Relaxed surfaces of ZnHf6N3 (P21/m)

Miller indices refer to the conventional cell with roughly a = 10.0 Å, b = 3.2 Å, c = 10.2 Å, beta = 108.2°. A slab's termination, or an adsorbate's site, needn't be the most stable one. Unless it was free, the lattice is the bulk crystal's, which may come from another functional.

A (20-1) slab with H added as an adsorbate (HHf48N24Zn8), relaxed in r2SCAN with the first 44 atoms held:
81
Lattice="6.3809 0 0 0 19.5132 0 0 0 23.4077" pbc="T T F"
Zn 2.393 3.574 6.336
Zn 5.583 3.574 6.336
Hf 0.798 12.052 6.314
Hf 3.988 12.052 6.314
Hf 2.393 14.837 6.674
Hf 5.583 14.837 6.674
N 2.393 19.201 6.884
N 5.583 19.201 6.884
Hf 0.798 1.155 6.959
Hf 3.988 1.155 6.959
Hf 0.798 8.853 7.013
Hf 3.988 8.853 7.013
N 2.393 7.3 7.1
N 5.583 7.3 7.1
Hf 0.798 17.631 7.184
Hf 3.988 17.631 7.184
Hf 0.798 5.819 7.252
Hf 3.988 5.819 7.252
N 2.393 12.777 7.582
N 5.583 12.777 7.582
N 0.798 15.53 8.017
N 3.988 15.53 8.017
Hf 2.393 10.792 8.687
Hf 5.583 10.792 8.687
Hf 2.393 3.013 9.011
Hf 5.583 3.013 9.011
Hf 0.798 13.495 8.955
Hf 3.988 13.495 8.955
N 0.798 1.5 9.088
N 3.988 1.5 9.088
N 0.798 9.272 9.185
N 3.988 9.272 9.185
Hf 2.393 19.335 9.275
Hf 5.583 19.335 9.275
Hf 2.393 7.739 9.522
Hf 5.583 7.739 9.522
Hf 2.393 16.132 9.546
Hf 5.583 16.132 9.546
Zn 0.798 5.369 9.895
Zn 3.988 5.369 9.895
Zn 2.393 12.296 11.013
Zn 5.583 12.296 11.013
Hf 0.798 1.533 11.362
Hf 3.988 1.533 11.362
Hf 0.797 9.93 11.379
Hf 3.988 9.923 11.373
Hf 0.799 17.841 11.632
Hf 3.988 17.844 11.632
N 2.391 8.387 11.717
N 5.585 8.385 11.716
N 2.393 16.163 11.821
N 5.583 16.165 11.818
Hf 0.798 14.648 11.898
Hf 3.987 14.649 11.898
Hf 2.393 4.172 11.957
Hf 5.583 4.172 11.957
Hf 0.798 6.868 12.241
Hf 3.988 6.854 12.243
N 2.394 2.139 12.893
N 5.582 2.139 12.893
N 0.798 4.868 13.349
N 3.988 4.869 13.333
Hf 5.584 11.844 13.65
Hf 2.391 0.027 13.723
Hf 5.586 0.031 13.722
Hf 2.393 11.863 13.654
N 0.801 10.374 13.795
N 3.986 10.375 13.803
Hf 2.396 8.825 13.868
Hf 5.58 8.818 13.868
Hf 5.583 16.513 13.947
Hf 2.393 16.503 13.951
N 0.8 17.975 14.018
N 3.986 17.977 14.023
Hf 0.798 2.78 14.23
Hf 3.988 2.848 14.242
Hf 2.359 5.613 14.632
Hf 5.617 5.613 14.632
Zn 0.751 14.095 14.576
Zn 4.035 14.095 14.575
H 0.797 5.604 15.903

A (20-1) slab with N added as an adsorbate (Hf48N25Zn8), relaxed in r2SCAN with the first 44 atoms held:
81
Lattice="6.3809 0 0 0 19.5132 0 0 0 23.4077" pbc="T T F"
Zn 2.393 3.574 6.336
Zn 5.583 3.574 6.336
Hf 0.798 12.052 6.314
Hf 3.988 12.052 6.314
Hf 2.393 14.837 6.674
Hf 5.583 14.837 6.674
N 2.393 19.201 6.884
N 5.583 19.201 6.884
Hf 0.798 1.155 6.959
Hf 3.988 1.155 6.959
Hf 0.798 8.853 7.013
Hf 3.988 8.853 7.013
N 2.393 7.3 7.1
N 5.583 7.3 7.1
Hf 0.798 17.631 7.184
Hf 3.988 17.631 7.184
Hf 0.798 5.819 7.252
Hf 3.988 5.819 7.252
N 2.393 12.777 7.582
N 5.583 12.777 7.582
N 0.798 15.53 8.017
N 3.988 15.53 8.017
Hf 2.393 10.792 8.687
Hf 5.583 10.792 8.687
Hf 2.393 3.013 9.011
Hf 5.583 3.013 9.011
Hf 0.798 13.495 8.955
Hf 3.988 13.495 8.955
N 0.798 1.5 9.088
N 3.988 1.5 9.088
N 0.798 9.272 9.185
N 3.988 9.272 9.185
Hf 2.393 19.335 9.275
Hf 5.583 19.335 9.275
Hf 2.393 7.739 9.522
Hf 5.583 7.739 9.522
Hf 2.393 16.132 9.546
Hf 5.583 16.132 9.546
Zn 0.798 5.369 9.895
Zn 3.988 5.369 9.895
Zn 2.393 12.296 11.013
Zn 5.583 12.296 11.013
Hf 0.798 1.533 11.362
Hf 3.988 1.533 11.362
Hf 0.798 9.941 11.376
Hf 3.988 9.933 11.383
Hf 0.798 17.844 11.635
Hf 3.988 17.845 11.633
N 2.387 8.413 11.757
N 5.589 8.413 11.757
N 2.394 16.167 11.82
N 5.582 16.167 11.82
Hf 2.399 4.165 11.938
Hf 5.577 4.165 11.938
Hf 3.988 14.648 11.9
Hf 0.798 14.653 11.897
Hf 0.798 6.874 12.196
Hf 3.988 6.868 12.206
N 2.395 2.139 12.9
N 5.581 2.139 12.9
N 0.798 4.849 13.304
N 3.988 4.892 13.334
Hf 2.395 0.037 13.725
Hf 5.582 0.037 13.725
Hf 2.4 11.852 13.657
Hf 5.577 11.852 13.657
N 0.798 10.373 13.766
N 3.988 10.361 13.818
Hf 2.351 8.801 13.919
Hf 5.625 8.801 13.919
Hf 2.392 16.511 13.948
Hf 5.584 16.511 13.948
N 0.798 17.98 14.026
N 3.988 17.98 14.023
Hf 0.798 2.836 14.237
Hf 3.988 2.862 14.248
Hf 2.356 5.706 14.535
Hf 5.62 5.706 14.535
N 0.798 7.339 14.572
Zn 0.798 14.088 14.572
Zn 3.988 14.093 14.575

A (20-1) slab with O added as an adsorbate (Hf48N24OZn8), relaxed in r2SCAN with the first 44 atoms held:
81
Lattice="6.3809 0 0 0 19.5132 0 0 0 23.4077" pbc="T T F"
Zn 2.393 3.574 6.336
Zn 5.583 3.574 6.336
Hf 0.798 12.052 6.314
Hf 3.988 12.052 6.314
Hf 2.393 14.837 6.674
Hf 5.583 14.837 6.674
N 2.393 19.201 6.884
N 5.583 19.201 6.884
Hf 0.798 1.155 6.959
Hf 3.988 1.155 6.959
Hf 0.798 8.853 7.013
Hf 3.988 8.853 7.013
N 2.393 7.3 7.1
N 5.583 7.3 7.1
Hf 0.798 17.631 7.184
Hf 3.988 17.631 7.184
Hf 0.798 5.819 7.252
Hf 3.988 5.819 7.252
N 2.393 12.777 7.582
N 5.583 12.777 7.582
N 0.798 15.53 8.017
N 3.988 15.53 8.017
Hf 2.393 10.792 8.687
Hf 5.583 10.792 8.687
Hf 2.393 3.013 9.011
Hf 5.583 3.013 9.011
Hf 0.798 13.495 8.955
Hf 3.988 13.495 8.955
N 0.798 1.5 9.088
N 3.988 1.5 9.088
N 0.798 9.272 9.185
N 3.988 9.272 9.185
Hf 2.393 19.335 9.275
Hf 5.583 19.335 9.275
Hf 2.393 7.739 9.522
Hf 5.583 7.739 9.522
Hf 2.393 16.132 9.546
Hf 5.583 16.132 9.546
Zn 0.798 5.369 9.895
Zn 3.988 5.369 9.895
Zn 2.393 12.296 11.013
Zn 5.583 12.296 11.013
Hf 0.798 1.533 11.362
Hf 3.988 1.533 11.362
Hf 0.798 9.931 11.386
Hf 3.988 9.927 11.388
Hf 3.988 17.849 11.646
N 2.393 8.4 11.722
N 5.583 8.4 11.722
Hf 0.798 17.88 11.678
N 2.391 16.176 11.82
N 5.586 16.176 11.82
Hf 2.385 4.177 11.943
Hf 5.591 4.177 11.943
Hf 0.798 14.647 11.893
Hf 3.988 14.65 11.891
Hf 0.798 6.887 12.211
Hf 3.988 6.873 12.215
N 2.376 2.13 12.929
N 5.6 2.13 12.929
N 0.798 4.923 13.312
N 3.988 4.902 13.31
Hf 2.393 11.85 13.655
Hf 5.583 11.85 13.655
Hf 2.375 0.054 13.832
Hf 5.601 0.054 13.832
N 0.798 10.368 13.812
N 3.988 10.369 13.801
Hf 2.392 8.822 13.895
Hf 5.584 8.822 13.895
Hf 2.402 16.496 13.942
Hf 5.574 16.496 13.942
N 0.798 17.878 14.023
N 3.988 17.974 14.034
Hf 3.988 2.898 14.219
Hf 0.798 2.812 14.283
Hf 2.39 5.615 14.585
Hf 5.586 5.615 14.585
Zn 0.798 14.083 14.567
Zn 3.988 14.08 14.576
O 0.798 0.917 14.986

A (20-1) slab with O added as an adsorbate (Hf48N24OZn8), relaxed in r2SCAN with the first 44 atoms held:
81
Lattice="6.3809 0 0 0 19.5132 0 0 0 23.4077" pbc="T T F"
Zn 2.393 3.574 6.336
Zn 5.583 3.574 6.336
Hf 0.798 12.052 6.314
Hf 3.988 12.052 6.314
Hf 2.393 14.837 6.674
Hf 5.583 14.837 6.674
N 2.393 19.201 6.884
N 5.583 19.201 6.884
Hf 0.798 1.155 6.959
Hf 3.988 1.155 6.959
Hf 0.798 8.853 7.013
Hf 3.988 8.853 7.013
N 2.393 7.3 7.1
N 5.583 7.3 7.1
Hf 0.798 17.631 7.184
Hf 3.988 17.631 7.184
Hf 0.798 5.819 7.252
Hf 3.988 5.819 7.252
N 2.393 12.777 7.582
N 5.583 12.777 7.582
N 0.798 15.53 8.017
N 3.988 15.53 8.017
Hf 2.393 10.792 8.687
Hf 5.583 10.792 8.687
Hf 2.393 3.013 9.011
Hf 5.583 3.013 9.011
Hf 0.798 13.495 8.955
Hf 3.988 13.495 8.955
N 0.798 1.5 9.088
N 3.988 1.5 9.088
N 0.798 9.272 9.185
N 3.988 9.272 9.185
Hf 2.393 19.335 9.275
Hf 5.583 19.335 9.275
Hf 2.393 7.739 9.522
Hf 5.583 7.739 9.522
Hf 2.393 16.132 9.546
Hf 5.583 16.132 9.546
Zn 0.798 5.369 9.895
Zn 3.988 5.369 9.895
Zn 2.393 12.296 11.013
Zn 5.583 12.296 11.013
Hf 0.798 1.533 11.362
Hf 3.988 1.533 11.362
Hf 0.799 9.918 11.388
Hf 3.987 9.918 11.388
Hf 0.797 17.85 11.635
Hf 3.988 17.85 11.635
N 2.393 8.381 11.727
N 5.583 8.375 11.72
N 2.393 16.163 11.815
N 5.583 16.171 11.817
Hf 2.393 4.167 11.93
Hf 0.797 14.651 11.895
Hf 3.989 14.651 11.895
Hf 5.583 4.154 11.954
Hf 0.798 6.86 12.216
Hf 3.987 6.86 12.216
N 5.583 2.134 12.889
N 2.393 2.17 12.936
N 0.838 4.851 13.34
N 3.948 4.851 13.34
Hf 2.393 0.014 13.687
Hf 5.583 0.063 13.733
Hf 2.393 11.848 13.658
Hf 5.583 11.828 13.653
N 0.801 10.361 13.813
N 3.984 10.361 13.813
Hf 2.393 8.811 13.901
Hf 5.583 8.802 13.897
Hf 2.393 16.507 13.943
Hf 5.583 16.527 13.944
N 0.8 17.983 14.021
N 3.986 17.983 14.021
Hf 0.814 2.838 14.307
Hf 3.971 2.838 14.307
Hf 5.583 5.692 14.54
Zn 0.741 14.09 14.566
Zn 4.045 14.09 14.566
Hf 2.393 5.553 14.725
O 2.393 3.618 15.478

A (20-1) slab with O added as an adsorbate (Hf48N24OZn8), relaxed in r2SCAN with the first 44 atoms held:
81
Lattice="6.3809 0 0 0 19.5132 0 0 0 23.4077" pbc="T T F"
Zn 2.393 3.574 6.336
Zn 5.583 3.574 6.336
Hf 0.798 12.052 6.314
Hf 3.988 12.052 6.314
Hf 2.393 14.837 6.674
Hf 5.583 14.837 6.674
N 2.393 19.201 6.884
N 5.583 19.201 6.884
Hf 0.798 1.155 6.959
Hf 3.988 1.155 6.959
Hf 0.798 8.853 7.013
Hf 3.988 8.853 7.013
N 2.393 7.3 7.1
N 5.583 7.3 7.1
Hf 0.798 17.631 7.184
Hf 3.988 17.631 7.184
Hf 0.798 5.819 7.252
Hf 3.988 5.819 7.252
N 2.393 12.777 7.582
N 5.583 12.777 7.582
N 0.798 15.53 8.017
N 3.988 15.53 8.017
Hf 2.393 10.792 8.687
Hf 5.583 10.792 8.687
Hf 2.393 3.013 9.011
Hf 5.583 3.013 9.011
Hf 0.798 13.495 8.955
Hf 3.988 13.495 8.955
N 0.798 1.5 9.088
N 3.988 1.5 9.088
N 0.798 9.272 9.185
N 3.988 9.272 9.185
Hf 2.393 19.335 9.275
Hf 5.583 19.335 9.275
Hf 2.393 7.739 9.522
Hf 5.583 7.739 9.522
Hf 2.393 16.132 9.546
Hf 5.583 16.132 9.546
Zn 0.798 5.369 9.895
Zn 3.988 5.369 9.895
Zn 2.393 12.296 11.013
Zn 5.583 12.296 11.013
Hf 0.798 1.533 11.362
Hf 3.988 1.533 11.362
Hf 0.798 9.942 11.378
Hf 3.988 9.94 11.375
Hf 0.798 17.845 11.635
Hf 3.988 17.845 11.634
N 2.385 8.409 11.744
N 5.591 8.409 11.744
N 2.394 16.164 11.82
N 5.582 16.164 11.82
Hf 2.396 4.167 11.939
Hf 5.58 4.167 11.939
Hf 0.798 14.65 11.897
Hf 3.988 14.648 11.898
Hf 0.798 6.866 12.201
Hf 3.988 6.868 12.197
N 2.395 2.136 12.898
N 5.581 2.136 12.898
N 0.798 4.873 13.31
N 3.988 4.893 13.32
Hf 2.393 0.037 13.728
Hf 5.583 0.037 13.728
Hf 2.395 11.839 13.658
Hf 5.581 11.839 13.658
N 3.988 10.34 13.811
N 0.798 10.356 13.79
Hf 2.389 8.801 13.895
Hf 5.588 8.801 13.895
Hf 2.393 16.511 13.949
Hf 5.584 16.511 13.949
N 0.798 17.979 14.026
N 3.988 17.978 14.025
Hf 0.798 2.846 14.234
Hf 3.988 2.859 14.245
Hf 2.394 5.67 14.539
Hf 5.582 5.67 14.539
O 0.798 7.336 14.587
Zn 0.798 14.084 14.568
Zn 3.988 14.085 14.573

A (20-1) slab with OH added as an adsorbate (HHf48N24OZn8), relaxed in RPBE with the first 44 atoms held:
82
Lattice="6.4469 0 0 0 19.779 0 0 0 23.5047" pbc="T T F"
Zn 2.418 3.631 6.306
Zn 5.641 3.631 6.306
Hf 0.806 12.217 6.332
Hf 4.029 12.217 6.332
Hf 2.418 15.027 6.685
Hf 5.641 15.027 6.685
N 2.418 19.44 6.873
N 5.641 19.44 6.873
Hf 0.806 1.142 6.968
Hf 4.029 1.142 6.968
Hf 0.806 8.993 7.023
Hf 4.029 8.993 7.023
N 2.418 7.425 7.07
N 5.641 7.425 7.07
Hf 0.806 5.937 7.24
Hf 4.029 5.937 7.24
Hf 0.806 17.854 7.182
Hf 4.029 17.854 7.182
N 2.418 12.952 7.618
N 5.641 12.952 7.618
N 0.806 15.745 8.041
N 4.029 15.745 8.041
Hf 2.418 10.944 8.733
Hf 5.641 10.944 8.733
Hf 2.418 3.011 9.04
Hf 5.641 3.011 9.04
Hf 0.806 13.691 8.991
Hf 4.029 13.691 8.991
N 0.806 1.485 9.127
N 4.029 1.485 9.127
N 0.806 9.408 9.228
N 4.029 9.408 9.228
Hf 2.418 19.582 9.298
Hf 5.641 19.582 9.298
Hf 2.418 7.858 9.541
Hf 5.641 7.858 9.541
Hf 2.418 16.358 9.58
Hf 5.641 16.358 9.58
Zn 0.806 5.42 9.911
Zn 4.029 5.42 9.911
Zn 2.418 12.466 11.094
Zn 5.641 12.466 11.094
Hf 0.806 1.528 11.425
Hf 4.029 1.528 11.425
Hf 0.806 10.037 11.445
Hf 4.029 10.034 11.443
Hf 0.806 18.077 11.705
Hf 4.029 18.08 11.705
N 2.416 8.47 11.764
N 5.643 8.47 11.764
N 2.417 16.396 11.876
N 5.641 16.396 11.876
Hf 2.417 4.201 12.022
Hf 5.642 4.201 12.022
Hf 0.806 14.865 11.967
Hf 4.029 14.869 11.966
Hf 0.806 6.939 12.302
Hf 4.029 6.921 12.308
N 2.425 2.14 12.965
N 5.634 2.14 12.965
N 0.806 4.918 13.445
N 4.029 4.922 13.41
Hf 2.417 0.02 13.818
Hf 5.641 0.02 13.818
Hf 2.417 11.974 13.76
Hf 5.642 11.974 13.76
Hf 2.42 8.925 13.928
Hf 5.639 8.925 13.929
N 0.806 10.489 13.922
N 4.029 10.489 13.923
Hf 2.418 16.736 14.037
Hf 5.641 16.736 14.037
N 0.806 18.217 14.128
N 4.029 18.22 14.134
Hf 0.806 2.767 14.291
Hf 4.029 2.882 14.337
Zn 0.806 14.268 14.709
Zn 4.029 14.266 14.709
Hf 5.676 5.649 14.756
Hf 2.382 5.652 14.756
O 0.805 5.797 16.283
H 0.805 5.16 17.017
